Relaxed structures from a DFT study of these cases:
- dichlorobis(cyclopentadienyl)hafnium adsorbed on bare TiN(100)
- the reaction HfCp2Cl2 → Hf(C5H5)2Cl* + Cl* (HfCp2Cl2 = dichlorobis(cyclopentadienyl)hafnium) on bare TiN(100)
- the reaction HfCp2Cl2 → C10H9Cl2Hf* + H* (by C-H scission, with the H going to the surface's N; HfCp2Cl2 = dichlorobis(cyclopentadienyl)hafnium) on bare TiN(100)
- the reaction HfCp2Cl2 → Hf(C5H5)Cl2* + C5H5* (HfCp2Cl2 = dichlorobis(cyclopentadienyl)hafnium) on bare TiN(100)

They can include metastable forms and reference structures, such as a clean host or a free molecule. Learned potentials proposed many of the starting structures, and made any amorphous part.

A slab (C10Cl2H10HfN52Ti52), relaxed in r2SCAN+rVV10 with the first 52 atoms held:
127
Lattice="10.77 0 0 0 10.77 0 0 0 27.5" pbc="T T F"
N 0 0 6
Ti 2.071 0.414 6
N 4.142 0.828 6
Ti 6.214 1.243 6
N 8.285 1.657 6
Ti 10.356 2.071 6
N 1.657 2.485 6
Ti 3.728 2.9 6
N 5.799 3.314 6
Ti 7.87 3.728 6
N 9.942 4.142 6
Ti 1.243 4.557 6
N 3.314 4.971 6
Ti 5.385 5.385 6
N 7.456 5.799 6
Ti 9.527 6.214 6
N 0.828 6.628 6
Ti 2.9 7.042 6
N 4.971 7.456 6
Ti 7.042 7.87 6
N 9.113 8.285 6
Ti 0.414 8.699 6
N 2.485 9.113 6
Ti 4.557 9.527 6
N 6.628 9.942 6
Ti 8.699 10.356 6
Ti 0 0 8.112
N 2.071 0.414 8.112
Ti 4.142 0.828 8.112
N 6.214 1.243 8.112
Ti 8.285 1.657 8.112
N 10.356 2.071 8.112
Ti 1.657 2.485 8.112
N 3.728 2.9 8.112
Ti 5.799 3.314 8.112
N 7.87 3.728 8.112
Ti 9.942 4.142 8.112
N 1.243 4.557 8.112
Ti 3.314 4.971 8.112
N 5.385 5.385 8.112
Ti 7.456 5.799 8.112
N 9.527 6.214 8.112
Ti 0.828 6.628 8.112
N 2.9 7.042 8.112
Ti 4.971 7.456 8.112
N 7.042 7.87 8.112
Ti 9.113 8.285 8.112
N 0.414 8.699 8.112
Ti 2.485 9.113 8.112
N 4.557 9.527 8.112
Ti 6.628 9.942 8.112
N 8.699 10.356 8.112
Ti 2.062 0.411 10.235
N 4.141 0.827 10.246
Ti 6.217 1.23 10.235
N 8.285 1.656 10.235
Ti 10.359 2.059 10.237
N 1.658 2.483 10.244
Ti 3.728 2.897 10.228
N 5.799 3.312 10.239
Ti 7.871 3.726 10.222
N 9.942 4.141 10.238
Ti 1.243 4.552 10.225
N 3.313 4.971 10.24
Ti 5.384 5.389 10.225
N 7.455 5.803 10.24
Ti 9.527 6.215 10.223
N 0.828 6.631 10.241
Ti 2.9 7.044 10.228
N 4.971 7.459 10.243
Ti 7.038 7.886 10.23
N 9.113 8.286 10.242
Ti 0.41 8.714 10.228
N 2.487 9.115 10.244
Ti 4.566 9.531 10.235
Ti 8.699 10.357 10.23
N 10.768 -0.001 10.253
N 6.63 9.942 10.253
Ti 4.145 0.825 12.242
Ti 8.284 1.662 12.227
Ti 1.657 2.481 12.241
Ti 5.798 3.32 12.23
Ti 9.942 4.149 12.229
Ti 3.313 4.972 12.236
Ti 7.456 5.8 12.233
Ti 0.828 6.629 12.233
Ti 4.973 7.46 12.239
Ti 9.113 8.281 12.237
Ti 2.482 9.114 12.24
Ti 6.642 9.946 12.315
N 8.699 10.36 12.333
Ti 10.756 10.767 12.314
N 2.078 0.416 12.385
N 6.213 1.255 12.388
N 10.352 2.083 12.387
N 3.728 2.902 12.393
N 7.87 3.731 12.385
N 1.243 4.557 12.392
N 5.384 5.386 12.391
N 9.527 6.213 12.392
N 2.899 7.041 12.392
N 7.045 7.856 12.36
N 0.418 8.683 12.36
N 4.552 9.526 12.385
H 6.857 1.958 14.794
H 9.49 2.481 14.771
Cl 6.906 9.756 15
Cl 10.607 10.499 14.995
C 8.877 2.321 15.648
C 7.499 2.046 15.66
H 9.221 7.666 16.423
Hf 8.639 10.73 16.5
C 7.102 1.806 17.003
C 9.357 2.256 16.984
C 9.092 8.4 17.203
H 6.102 1.571 17.335
H 10.376 2.425 17.298
H 0.392 9.159 17.526
H 6.893 8.356 17.571
C 8.249 1.97 17.824
C 7.862 8.765 17.811
C 10.116 9.188 17.787
C 8.123 9.793 18.739
C 9.52 10.055 18.724
H 8.273 1.899 18.899
H 10.035 0.021 19.322
H 7.389 10.294 19.351

A slab (C10Cl2H10HfN52Ti52), relaxed in r2SCAN+rVV10 with the first 52 atoms held:
127
Lattice="10.77 0 0 0 10.77 0 0 0 27.5" pbc="T T F"
N 0 0 6
Ti 2.071 0.414 6
N 4.142 0.828 6
Ti 6.214 1.243 6
N 8.285 1.657 6
Ti 10.356 2.071 6
N 1.657 2.485 6
Ti 3.728 2.9 6
N 5.799 3.314 6
Ti 7.87 3.728 6
N 9.942 4.142 6
Ti 1.243 4.557 6
N 3.314 4.971 6
Ti 5.385 5.385 6
N 7.456 5.799 6
Ti 9.527 6.214 6
N 0.828 6.628 6
Ti 2.9 7.042 6
N 4.971 7.456 6
Ti 7.042 7.87 6
N 9.113 8.285 6
Ti 0.414 8.699 6
N 2.485 9.113 6
Ti 4.557 9.527 6
N 6.628 9.942 6
Ti 8.699 10.356 6
Ti 0 0 8.112
N 2.071 0.414 8.112
Ti 4.142 0.828 8.112
N 6.214 1.243 8.112
Ti 8.285 1.657 8.112
N 10.356 2.071 8.112
Ti 1.657 2.485 8.112
N 3.728 2.9 8.112
Ti 5.799 3.314 8.112
N 7.87 3.728 8.112
Ti 9.942 4.142 8.112
N 1.243 4.557 8.112
Ti 3.314 4.971 8.112
N 5.385 5.385 8.112
Ti 7.456 5.799 8.112
N 9.527 6.214 8.112
Ti 0.828 6.628 8.112
N 2.9 7.042 8.112
Ti 4.971 7.456 8.112
N 7.042 7.87 8.112
Ti 9.113 8.285 8.112
N 0.414 8.699 8.112
Ti 2.485 9.113 8.112
N 4.557 9.527 8.112
Ti 6.628 9.942 8.112
N 8.699 10.356 8.112
Ti 2.074 0.397 10.226
N 4.142 0.827 10.241
Ti 6.215 1.242 10.228
N 8.286 1.656 10.24
Ti 10.357 2.074 10.226
N 1.657 2.486 10.241
Ti 3.728 2.897 10.226
N 5.799 3.314 10.24
Ti 7.87 3.728 10.227
N 9.942 4.144 10.241
Ti 1.24 4.574 10.227
N 3.311 4.974 10.238
Ti 5.381 5.385 10.223
N 7.458 5.8 10.241
Ti 9.541 6.217 10.23
Ti 2.883 7.054 10.246
N 4.967 7.456 10.238
Ti 7.042 7.871 10.225
N 9.117 8.285 10.244
Ti 0.43 8.688 10.239
Ti 4.545 9.524 10.232
N 6.627 9.94 10.241
Ti 8.704 10.355 10.226
N 0.002 10.767 10.243
N 0.829 6.63 10.255
N 2.485 9.112 10.255
Ti 0.001 -0.001 12.237
Ti 4.143 0.829 12.237
Ti 8.287 1.657 12.236
Ti 1.657 2.485 12.231
Ti 5.799 3.314 12.236
Ti 9.943 4.143 12.237
Ti 3.314 4.97 12.229
Ti 7.456 5.799 12.235
Ti 4.972 7.453 12.23
Ti 9.114 8.284 12.238
Ti 6.63 9.941 12.234
Ti 0.83 6.627 12.322
Ti 2.487 9.115 12.32
N 2.07 0.431 12.352
N 6.215 1.243 12.392
N 10.357 2.072 12.392
N 3.729 2.9 12.393
N 7.87 3.727 12.391
N 1.246 4.544 12.364
N 5.385 5.383 12.387
N 9.512 6.209 12.361
N 2.912 7.035 12.385
N 7.042 7.869 12.393
N 0.401 8.707 12.365
N 4.571 9.53 12.372
N 8.699 10.357 12.394
H 4.718 7.561 14.899
H 3.337 5.249 14.976
Cl 0.594 6.469 14.975
Cl 2.441 9.479 14.966
C 3.625 5.856 15.821
C 4.347 7.057 15.78
H 10.063 9.089 16.422
Hf 2.041 7.66 16.597
C 4.445 7.569 17.101
C 3.258 5.599 17.168
C 10.72 8.806 17.23
H 4.955 8.474 17.393
H 1.268 10.587 17.445
H 2.703 4.742 17.52
H 10.051 6.732 17.718
C 0.994 9.596 17.77
C 10.722 7.556 17.907
C 3.794 6.647 17.963
C 1.005 7.576 18.846
C 1.655 8.835 18.757
H 3.729 6.725 19.036
H 2.507 9.153 19.338
H 1.272 6.769 19.511

A slab (C10Cl2H10HfN52Ti52), relaxed in r2SCAN+rVV10 with the first 52 atoms held:
127
Lattice="10.77 0 0 0 10.77 0 0 0 27.5" pbc="T T F"
N 0 0 6
Ti 2.071 0.414 6
N 4.142 0.828 6
Ti 6.214 1.243 6
N 8.285 1.657 6
Ti 10.356 2.071 6
N 1.657 2.485 6
Ti 3.728 2.9 6
N 5.799 3.314 6
Ti 7.87 3.728 6
N 9.942 4.142 6
Ti 1.243 4.557 6
N 3.314 4.971 6
Ti 5.385 5.385 6
N 7.456 5.799 6
Ti 9.527 6.214 6
N 0.828 6.628 6
Ti 2.9 7.042 6
N 4.971 7.456 6
Ti 7.042 7.87 6
N 9.113 8.285 6
Ti 0.414 8.699 6
N 2.485 9.113 6
Ti 4.557 9.527 6
N 6.628 9.942 6
Ti 8.699 10.356 6
Ti 0 0 8.112
N 2.071 0.414 8.112
Ti 4.142 0.828 8.112
N 6.214 1.243 8.112
Ti 8.285 1.657 8.112
N 10.356 2.071 8.112
Ti 1.657 2.485 8.112
N 3.728 2.9 8.112
Ti 5.799 3.314 8.112
N 7.87 3.728 8.112
Ti 9.942 4.142 8.112
N 1.243 4.557 8.112
Ti 3.314 4.971 8.112
N 5.385 5.385 8.112
Ti 7.456 5.799 8.112
N 9.527 6.214 8.112
Ti 0.828 6.628 8.112
N 2.9 7.042 8.112
Ti 4.971 7.456 8.112
N 7.042 7.87 8.112
Ti 9.113 8.285 8.112
N 0.414 8.699 8.112
Ti 2.485 9.113 8.112
N 4.557 9.527 8.112
Ti 6.628 9.942 8.112
N 8.699 10.356 8.112
Ti 2.05 0.385 10.232
N 4.136 0.825 10.234
Ti 6.218 1.245 10.216
N 8.286 1.655 10.234
Ti 10.36 2.048 10.213
N 1.657 2.483 10.235
Ti 3.73 2.894 10.216
N 5.799 3.314 10.232
Ti 7.867 3.734 10.216
N 9.942 4.145 10.235
Ti 1.241 4.58 10.212
N 3.313 4.973 10.234
Ti 5.381 5.382 10.215
N 7.462 5.802 10.235
Ti 9.549 6.244 10.232
Ti 2.866 7.054 10.228
N 4.969 7.455 10.235
Ti 7.065 7.873 10.228
Ti 4.534 9.524 10.228
N 6.629 9.941 10.235
Ti 8.731 10.343 10.228
N 0.826 6.636 10.264
N 9.124 8.29 10.264
N 2.474 9.108 10.264
N 0.003 10.761 10.264
Ti 0.414 8.697 10.459
Ti 4.143 0.847 12.222
Ti 8.271 1.663 12.223
Ti 1.666 2.494 12.216
Ti 5.799 3.314 12.228
Ti 9.933 4.133 12.216
Ti 3.328 4.965 12.224
Ti 7.455 5.78 12.222
Ti 4.985 7.437 12.214
Ti 6.614 9.96 12.214
N 10.349 2.104 12.303
N 1.249 4.523 12.303
N 2.933 7.032 12.347
Ti 9.074 8.283 12.309
Ti 2.524 9.114 12.308
N 8.666 10.365 12.347
Ti 10.757 0.054 12.362
N 2.087 0.434 12.371
N 6.208 1.245 12.383
N 3.73 2.902 12.384
N 7.868 3.725 12.384
N 5.39 5.382 12.383
N 9.512 6.193 12.372
Ti 0.841 6.572 12.363
N 7.03 7.866 12.364
N 4.568 9.531 12.363
N 0.414 8.698 12.799
H 7.891 8.423 14.332
H 3.712 8.972 14.335
Cl 10.525 0.495 14.78
Cl 1.076 6.132 14.782
H 2.416 0.439 15.028
H 9.189 6.188 15.029
C 8.603 8.325 15.145
Hf 0.417 8.7 15.056
C 3.001 9.071 15.148
C 9.201 7.119 15.571
C 2.403 10.278 15.571
H 3.083 7.071 16.116
C 2.741 8.09 16.139
C 8.86 9.308 16.135
H 8.516 10.327 16.11
C 9.873 7.368 16.782
C 1.729 10.032 16.782
C 1.959 8.678 17.141
C 9.641 8.722 17.139
H 10.451 6.647 17.337
H 1.148 10.753 17.335
H 1.6 8.185 18.031
H 9.998 9.215 18.029

A slab (C10Cl2H10HfN52Ti52), relaxed in r2SCAN+rVV10 with the first 52 atoms held:
127
Lattice="10.77 0 0 0 10.77 0 0 0 27.5" pbc="T T F"
N 0 0 6
Ti 2.071 0.414 6
N 4.142 0.828 6
Ti 6.214 1.243 6
N 8.285 1.657 6
Ti 10.356 2.071 6
N 1.657 2.485 6
Ti 3.728 2.9 6
N 5.799 3.314 6
Ti 7.87 3.728 6
N 9.942 4.142 6
Ti 1.243 4.557 6
N 3.314 4.971 6
Ti 5.385 5.385 6
N 7.456 5.799 6
Ti 9.527 6.214 6
N 0.828 6.628 6
Ti 2.9 7.042 6
N 4.971 7.456 6
Ti 7.042 7.87 6
N 9.113 8.285 6
Ti 0.414 8.699 6
N 2.485 9.113 6
Ti 4.557 9.527 6
N 6.628 9.942 6
Ti 8.699 10.356 6
Ti 0 0 8.112
N 2.071 0.414 8.112
Ti 4.142 0.828 8.112
N 6.214 1.243 8.112
Ti 8.285 1.657 8.112
N 10.356 2.071 8.112
Ti 1.657 2.485 8.112
N 3.728 2.9 8.112
Ti 5.799 3.314 8.112
N 7.87 3.728 8.112
Ti 9.942 4.142 8.112
N 1.243 4.557 8.112
Ti 3.314 4.971 8.112
N 5.385 5.385 8.112
Ti 7.456 5.799 8.112
N 9.527 6.214 8.112
Ti 0.828 6.628 8.112
N 2.9 7.042 8.112
Ti 4.971 7.456 8.112
N 7.042 7.87 8.112
Ti 9.113 8.285 8.112
N 0.414 8.699 8.112
Ti 2.485 9.113 8.112
N 4.557 9.527 8.112
Ti 6.628 9.942 8.112
N 8.699 10.356 8.112
Ti 2.051 0.385 10.221
N 4.139 0.826 10.229
Ti 6.222 1.244 10.214
N 8.288 1.653 10.235
Ti 10.359 2.049 10.213
N 1.658 2.482 10.234
Ti 3.731 2.896 10.214
N 5.8 3.314 10.231
Ti 7.869 3.733 10.215
N 9.941 4.145 10.235
Ti 1.239 4.578 10.212
N 3.311 4.974 10.234
Ti 5.378 5.385 10.215
N 7.46 5.802 10.232
Ti 9.547 6.245 10.228
Ti 2.867 7.053 10.23
N 4.968 7.457 10.239
Ti 7.065 7.876 10.23
Ti 4.539 9.524 10.229
N 6.632 9.942 10.238
Ti 8.731 10.341 10.238
N 0.825 6.636 10.262
N 9.123 8.289 10.264
N 2.474 9.108 10.265
N 0.003 10.761 10.263
Ti 0.409 8.698 10.457
Ti 4.149 0.852 12.212
Ti 8.274 1.664 12.223
Ti 1.667 2.491 12.216
Ti 5.799 3.314 12.227
Ti 9.933 4.136 12.217
Ti 3.326 4.962 12.221
Ti 7.451 5.775 12.216
Ti 4.977 7.443 12.221
Ti 6.614 9.96 12.223
N 2.096 0.434 12.339
N 10.35 2.102 12.306
N 1.25 4.523 12.3
Ti 9.079 8.278 12.316
Ti 2.524 9.126 12.297
Ti 10.766 0.053 12.361
N 6.21 1.247 12.383
N 3.731 2.903 12.382
N 7.868 3.725 12.384
N 5.388 5.382 12.384
N 9.504 6.194 12.356
Ti 0.837 6.574 12.36
N 2.925 7.03 12.361
N 7.024 7.866 12.355
N 4.564 9.53 12.376
N 8.674 10.368 12.378
N 0.423 8.699 12.802
H 7.961 7.888 14.271
H 3.388 10.059 14.448
Cl 0.045 0.537 14.785
Cl 0.874 6.083 14.778
H 3.327 7.401 14.846
C 8.627 8.133 15.093
Hf 0.434 8.697 15.065
C 2.878 9.544 15.248
H 8.416 10.336 15.241
C 2.906 8.153 15.494
C 8.772 9.414 15.669
H 9.268 6.132 15.809
C 9.229 7.195 15.965
C 2.218 10.164 16.34
H 2.045 0.448 16.456
C 2.227 7.914 16.709
C 9.51 9.279 16.858
C 9.784 7.895 17.046
H 2.058 6.948 17.153
C 1.83 9.162 17.239
H 9.797 10.087 17.512
H 10.315 7.455 17.875
H 1.31 9.319 18.171

A slab (C10Cl2H10HfN52Ti52), relaxed in r2SCAN+rVV10 with the first 52 atoms held:
127
Lattice="10.77 0 0 0 10.77 0 0 0 27.5" pbc="T T F"
N 0 0 6
Ti 2.071 0.414 6
N 4.142 0.828 6
Ti 6.214 1.243 6
N 8.285 1.657 6
Ti 10.356 2.071 6
N 1.657 2.485 6
Ti 3.728 2.9 6
N 5.799 3.314 6
Ti 7.87 3.728 6
N 9.942 4.142 6
Ti 1.243 4.557 6
N 3.314 4.971 6
Ti 5.385 5.385 6
N 7.456 5.799 6
Ti 9.527 6.214 6
N 0.828 6.628 6
Ti 2.9 7.042 6
N 4.971 7.456 6
Ti 7.042 7.87 6
N 9.113 8.285 6
Ti 0.414 8.699 6
N 2.485 9.113 6
Ti 4.557 9.527 6
N 6.628 9.942 6
Ti 8.699 10.356 6
Ti 0 0 8.112
N 2.071 0.414 8.112
Ti 4.142 0.828 8.112
N 6.214 1.243 8.112
Ti 8.285 1.657 8.112
N 10.356 2.071 8.112
Ti 1.657 2.485 8.112
N 3.728 2.9 8.112
Ti 5.799 3.314 8.112
N 7.87 3.728 8.112
Ti 9.942 4.142 8.112
N 1.243 4.557 8.112
Ti 3.314 4.971 8.112
N 5.385 5.385 8.112
Ti 7.456 5.799 8.112
N 9.527 6.214 8.112
Ti 0.828 6.628 8.112
N 2.9 7.042 8.112
Ti 4.971 7.456 8.112
N 7.042 7.87 8.112
Ti 9.113 8.285 8.112
N 0.414 8.699 8.112
Ti 2.485 9.113 8.112
N 4.557 9.527 8.112
Ti 6.628 9.942 8.112
N 8.699 10.356 8.112
Ti 2.058 0.411 10.23
N 4.141 0.827 10.241
Ti 6.218 1.243 10.223
N 8.287 1.654 10.238
Ti 10.358 2.055 10.227
N 1.656 2.484 10.241
Ti 3.728 2.899 10.228
N 5.8 3.314 10.24
Ti 7.871 3.731 10.226
N 9.941 4.143 10.241
Ti 1.242 4.554 10.225
N 3.312 4.971 10.24
Ti 5.384 5.387 10.228
N 7.456 5.801 10.241
Ti 9.524 6.231 10.227
N 0.826 6.631 10.243
Ti 2.895 7.043 10.226
N 4.972 7.458 10.241
Ti 7.054 7.874 10.232
Ti 0.398 8.711 10.239
N 2.481 9.113 10.244
Ti 4.556 9.527 10.225
N 6.631 9.942 10.239
Ti 8.715 10.344 10.246
N 9.113 8.286 10.255
N 0 10.768 10.255
Ti 4.143 0.829 12.235
Ti 8.284 1.658 12.228
Ti 1.656 2.485 12.237
Ti 5.8 3.314 12.236
Ti 9.942 4.142 12.231
Ti 3.312 4.971 12.236
Ti 7.456 5.799 12.237
Ti 0.827 6.628 12.237
Ti 4.969 7.456 12.234
Ti 2.485 9.113 12.238
Ti 6.627 9.945 12.231
Ti 0 0.001 12.32
Ti 9.11 8.284 12.321
N 2.087 0.419 12.359
N 6.213 1.245 12.387
N 10.353 2.084 12.365
N 3.729 2.9 12.391
N 7.869 3.728 12.393
N 1.242 4.556 12.391
N 5.383 5.385 12.392
N 9.528 6.197 12.354
N 2.9 7.041 12.394
N 7.028 7.868 12.371
N 0.427 8.691 12.365
N 4.556 9.529 12.394
N 8.687 10.363 12.385
H 8.286 1.344 14.926
Cl 0.267 0.148 14.972
Cl 9.134 7.939 14.963
H 6.846 9.839 14.992
C 8.013 0.779 15.805
C 7.261 10.366 15.839
H 1.269 7.849 16.393
Hf 9.582 9.745 16.597
C 8.434 1.083 17.127
C 0.748 8.333 17.205
C 7.2 9.912 17.183
H 9.018 1.94 17.424
H 1.816 10.277 17.391
H 6.683 9.03 17.53
H 9.923 6.86 17.727
C 1.037 9.614 17.733
C 10.391 7.815 17.901
C 7.903 0.082 17.982
C 0.082 9.904 18.73
C 9.982 8.786 18.841
H 8.007 0.05 19.055
H 0.02 0.048 19.301
H 9.148 8.695 19.519

A slab (C10Cl2H10HfN52Ti52), relaxed in r2SCAN+rVV10 with the first 52 atoms held:
127
Lattice="10.77 0 0 0 10.77 0 0 0 27.5" pbc="T T F"
N 0 0 6
Ti 2.071 0.414 6
N 4.142 0.828 6
Ti 6.214 1.243 6
N 8.285 1.657 6
Ti 10.356 2.071 6
N 1.657 2.485 6
Ti 3.728 2.9 6
N 5.799 3.314 6
Ti 7.87 3.728 6
N 9.942 4.142 6
Ti 1.243 4.557 6
N 3.314 4.971 6
Ti 5.385 5.385 6
N 7.456 5.799 6
Ti 9.527 6.214 6
N 0.828 6.628 6
Ti 2.9 7.042 6
N 4.971 7.456 6
Ti 7.042 7.87 6
N 9.113 8.285 6
Ti 0.414 8.699 6
N 2.485 9.113 6
Ti 4.557 9.527 6
N 6.628 9.942 6
Ti 8.699 10.356 6
Ti 0 0 8.112
N 2.071 0.414 8.112
Ti 4.142 0.828 8.112
N 6.214 1.243 8.112
Ti 8.285 1.657 8.112
N 10.356 2.071 8.112
Ti 1.657 2.485 8.112
N 3.728 2.9 8.112
Ti 5.799 3.314 8.112
N 7.87 3.728 8.112
Ti 9.942 4.142 8.112
N 1.243 4.557 8.112
Ti 3.314 4.971 8.112
N 5.385 5.385 8.112
Ti 7.456 5.799 8.112
N 9.527 6.214 8.112
Ti 0.828 6.628 8.112
N 2.9 7.042 8.112
Ti 4.971 7.456 8.112
N 7.042 7.87 8.112
Ti 9.113 8.285 8.112
N 0.414 8.699 8.112
Ti 2.485 9.113 8.112
N 4.557 9.527 8.112
Ti 6.628 9.942 8.112
N 8.699 10.356 8.112
Ti 2.055 0.413 10.237
N 4.14 0.829 10.243
Ti 6.216 1.249 10.225
N 8.286 1.66 10.241
Ti 10.359 2.05 10.233
N 1.656 2.483 10.245
Ti 3.728 2.9 10.233
N 5.8 3.317 10.245
Ti 7.867 3.749 10.233
N 9.941 4.139 10.241
Ti 1.24 4.55 10.225
N 3.316 4.97 10.243
Ti 5.401 5.387 10.237
Ti 9.511 6.224 10.224
N 0.825 6.628 10.245
Ti 2.899 7.039 10.224
N 4.972 7.457 10.24
Ti 7.055 7.858 10.225
Ti 0.401 8.711 10.225
N 2.484 9.113 10.24
Ti 4.557 9.53 10.224
N 6.631 9.941 10.245
Ti 8.715 10.345 10.224
N 7.457 5.802 10.257
N 9.113 8.285 10.268
N -0.001 10.768 10.258
Ti 4.148 0.826 12.239
Ti 8.29 1.656 12.231
Ti 1.651 2.478 12.244
Ti 5.805 3.321 12.244
Ti 9.936 4.143 12.23
Ti 3.308 4.973 12.239
Ti 0.82 6.631 12.236
Ti 4.972 7.454 12.232
Ti 2.485 9.116 12.231
Ti 6.636 9.939 12.235
Ti 7.465 5.815 12.347
N 9.546 6.207 12.337
N 7.028 7.887 12.331
Ti 9.113 8.285 12.326
N 0.429 8.683 12.33
N 8.68 10.362 12.338
Ti 10.761 10.754 12.347
N 2.081 0.413 12.381
N 6.215 1.244 12.392
N 10.352 2.076 12.379
N 3.728 2.9 12.39
N 7.874 3.723 12.378
N 1.241 4.555 12.392
N 5.376 5.387 12.382
N 2.898 7.042 12.39
N 4.558 9.527 12.39
Cl 7.691 6.19 14.887
H 1.381 7.687 14.868
H 6.084 8.856 14.878
Cl 10.543 10.371 14.887
H 7.665 0.254 15.015
H 10.56 5.527 15.022
C 0.743 7.415 15.697
Hf 9.118 8.281 15.748
C 6.722 9.136 15.704
C 10.689 6.28 15.784
C 7.542 10.275 15.782
C 0.579 8.172 16.887
C 6.894 8.386 16.897
C 9.997 6.326 17.02
C 8.238 10.238 17.015
H 6.409 7.452 17.131
H 1.069 9.105 17.114
H 8.961 0.194 17.353
H 9.272 5.606 17.364
C 10.42 7.492 17.704
C 7.824 9.074 17.707
H 10.119 7.79 18.694
H 8.13 8.783 18.697

A slab (C10Cl2H10HfN52Ti52, net moment 0.7 μB), relaxed in r2SCAN+rVV10 with the first 52 atoms held:
127
Lattice="10.77 0 0 0 10.77 0 0 0 27.5" pbc="T T F"
N 0 0 6
Ti 2.071 0.414 6
N 4.142 0.828 6
Ti 6.214 1.243 6
N 8.285 1.657 6
Ti 10.356 2.071 6
N 1.657 2.485 6
Ti 3.728 2.9 6
N 5.799 3.314 6
Ti 7.87 3.728 6
N 9.942 4.142 6
Ti 1.243 4.557 6
N 3.314 4.971 6
Ti 5.385 5.385 6
N 7.456 5.799 6
Ti 9.527 6.214 6
N 0.828 6.628 6
Ti 2.9 7.042 6
N 4.971 7.456 6
Ti 7.042 7.87 6
N 9.113 8.285 6
Ti 0.414 8.699 6
N 2.485 9.113 6
Ti 4.557 9.527 6
N 6.628 9.942 6
Ti 8.699 10.356 6
Ti 0 0 8.112
N 2.071 0.414 8.112
Ti 4.142 0.828 8.112
N 6.214 1.243 8.112
Ti 8.285 1.657 8.112
N 10.356 2.071 8.112
Ti 1.657 2.485 8.112
N 3.728 2.9 8.112
Ti 5.799 3.314 8.112
N 7.87 3.728 8.112
Ti 9.942 4.142 8.112
N 1.243 4.557 8.112
Ti 3.314 4.971 8.112
N 5.385 5.385 8.112
Ti 7.456 5.799 8.112
N 9.527 6.214 8.112
Ti 0.828 6.628 8.112
N 2.9 7.042 8.112
Ti 4.971 7.456 8.112
N 7.042 7.87 8.112
Ti 9.113 8.285 8.112
N 0.414 8.699 8.112
Ti 2.485 9.113 8.112
N 4.557 9.527 8.112
Ti 6.628 9.942 8.112
N 8.699 10.356 8.112
Ti 2.074 0.395 10.227
N 4.142 0.827 10.242
Ti 6.215 1.242 10.228
N 8.286 1.657 10.24
Ti 10.357 2.074 10.226
N 1.657 2.485 10.242
Ti 3.727 2.897 10.226
N 5.798 3.314 10.24
Ti 7.87 3.729 10.228
N 9.942 4.144 10.241
Ti 1.24 4.575 10.227
N 3.311 4.974 10.239
Ti 5.38 5.385 10.223
N 7.458 5.8 10.241
Ti 9.542 6.217 10.23
Ti 2.882 7.055 10.245
N 4.967 7.456 10.239
Ti 7.042 7.87 10.225
N 9.117 8.285 10.244
Ti 0.431 8.687 10.239
Ti 4.543 9.523 10.231
N 6.627 9.94 10.241
Ti 8.704 10.355 10.226
N 0.002 10.767 10.243
N 0.829 6.63 10.257
N 2.485 9.112 10.256
Ti 0.002 -0.001 12.238
Ti 4.142 0.828 12.238
Ti 8.287 1.657 12.236
Ti 1.657 2.485 12.231
Ti 5.798 3.314 12.237
Ti 9.943 4.143 12.238
Ti 3.313 4.971 12.23
Ti 7.454 5.799 12.235
Ti 4.971 7.454 12.231
Ti 9.114 8.284 12.239
Ti 6.63 9.941 12.234
Ti 0.829 6.628 12.334
Ti 2.487 9.113 12.333
N 2.07 0.431 12.352
N 6.215 1.243 12.391
N 10.357 2.072 12.391
N 3.729 2.899 12.392
N 7.869 3.728 12.39
N 1.246 4.543 12.36
N 5.385 5.383 12.386
N 9.511 6.209 12.355
N 2.912 7.035 12.38
N 7.042 7.869 12.392
N 0.4 8.708 12.361
N 4.572 9.53 12.365
N 8.699 10.357 12.392
Cl 0.597 6.482 14.938
H 4.786 7.462 14.947
Cl 2.493 9.414 14.94
H 3.329 5.196 14.954
C 3.622 5.777 15.816
C 4.383 6.956 15.812
H 10.217 9.207 16.42
Hf 2.079 7.604 16.623
C 4.473 7.438 17.144
C 3.224 5.502 17.151
C 0.058 8.855 17.238
H 2.646 4.651 17.477
H 5.011 8.318 17.464
H 1.493 10.533 17.549
H 9.998 6.823 17.643
C 1.142 9.553 17.83
C 10.718 7.591 17.877
C 3.781 6.518 17.976
C 0.97 7.507 18.847
C 1.709 8.719 18.816
H 3.7 6.574 19.049
H 2.565 8.956 19.429
H 1.163 6.662 19.489
